Relaxed crystal structures

Cs2Au2CdP2 (C2/m), relaxed in r2SCANh:
{"group": "C2/m", "cell": {"a": 10.352, "b": 6.883, "c": 8.143, "beta": 112.95}, "sites": [["Cd", "2b", 0, 0.5, 0], ["Au", "4e", 0.25, 0.25, 0], ["P", "4i", 0.7477, 0, 0.2013], ["Cs", "4i", 0.1244, 0, 0.3088]]}

CsCdP7 (R3), relaxed in r2SCANh:
{"group": "R3", "cell": {"a": 6.664, "c": 21.862}, "sites": [["Cs", "3a", 0, 0, 0.468], ["Cd", "3a", 0, 0, 0.6739], ["P", "3a", 0, 0, 0.0525], ["P", "9b", 0.2679, 0.3064, 0.0061], ["P", "9b", 0.1855, 0.2019, 0.9118]]}

CsCdAuTe2 (Cccm), relaxed in r2SCANh:
{"group": "Cccm", "cell": {"a": 7.051, "b": 15.127, "c": 7.019}, "sites": [["Cd", "4a", 0, 0, 0.25], ["Au", "4d", 0, 0.5, 0], ["Cs", "4f", 0.25, 0.75, 0], ["Te", "8l", 0.2205, 0.1105, 0]]}

CsCdAlP2 (Cccm), relaxed in r2SCANh:
{"group": "Cccm", "cell": {"a": 6.42, "b": 14.755, "c": 6.122}, "sites": [["Al", "4a", 0, 0, 0.25], ["Cd", "4d", 0, 0.5, 0], ["Cs", "4f", 0.25, 0.75, 0], ["P", "8l", 0.1931, 0.0946, 0]]}

Cs2AuCdAlSiP4 (P2), relaxed in r2SCANh:
{"group": "P2", "cell": {"a": 6.559, "b": 6.041, "c": 7.791, "beta": 114.61}, "sites": [["Cs", "1a", 0, 0, 0], ["Cs", "1c", 0.5, 0.4877, 0], ["Au", "1b", 0, 0.9999, 0.5], ["Cd", "1b", 0, 0.5133, 0.5], ["Al", "1d", 0.5, 0.2416, 0.5], ["Si", "1d", 0.5, 0.7504, 0.5], ["P", "2e", 0.2269, 0.5104, 0.318], ["P", "2e", 0.3929, 0.9812, 0.678]]}

Cs2CdZnAu2Te4 (C222), relaxed in r2SCANh:
{"group": "C222", "cell": {"a": 7.147, "b": 14.815, "c": 6.886}, "sites": [["Cd", "2a", 0, 0, 0], ["Zn", "2d", 0, 0, 0.5], ["Au", "4j", 0, 0.5, 0.2591], ["Cs", "4k", 0.25, 0.25, 0.7595], ["Te", "8l", 0.2124, 0.1059, 0.2675]]}

Cs2MgCdAu2Te4 (C222), relaxed in r2SCANh:
{"group": "C222", "cell": {"a": 6.959, "b": 15.305, "c": 6.944}, "sites": [["Cd", "2a", 0, 0, 0], ["Mg", "2d", 0, 0, 0.5], ["Au", "4j", 0, 0.5, 0.2693], ["Cs", "4k", 0.25, 0.25, 0.7553], ["Te", "8l", 0.218, 0.11, 0.2548]]}

Cs2CdBeAu2Te4 (C222), relaxed in r2SCANh:
{"group": "C222", "cell": {"a": 7.153, "b": 14.579, "c": 6.795}, "sites": [["Cd", "2a", 0, 0, 0], ["Be", "2d", 0, 0, 0.5], ["Au", "4j", 0, 0.5, 0.2673], ["Cs", "4k", 0.25, 0.25, 0.7719], ["Te", "8l", 0.2023, 0.1011, 0.2859]]}

Cs2CdBeAu2Te4 (C222), relaxed in r2SCANh:
{"group": "C222", "cell": {"a": 6.899, "b": 14.555, "c": 7.082}, "sites": [["Cd", "2a", 0, 0, 0], ["Be", "2b", 0.5, 0, 0], ["Au", "4f", 0.2706, 0, 0.5], ["Cs", "4k", 0.25, 0.25, 0.7228], ["Te", "8l", 0.2847, 0.1015, 0.1999]]}

Cs4MgCd2BeAu4Te8 (C222), relaxed in r2SCANh:
{"group": "C222", "cell": {"a": 7.083, "b": 14.954, "c": 13.73}, "sites": [["Be", "2a", 0, 0, 0], ["Mg", "2d", 0, 0, 0.5], ["Cd", "4i", 0, 0, 0.2504], ["Au", "4j", 0, 0.5, 0.1154], ["Au", "4j", 0, 0.5, 0.3807], ["Cs", "4k", 0.25, 0.25, 0.8732], ["Cs", "4k", 0.25, 0.25, 0.3629], ["Te", "8l", 0.201, 0.0994, 0.1075], ["Te", "8l", 0.7806, 0.1109, 0.378]]}
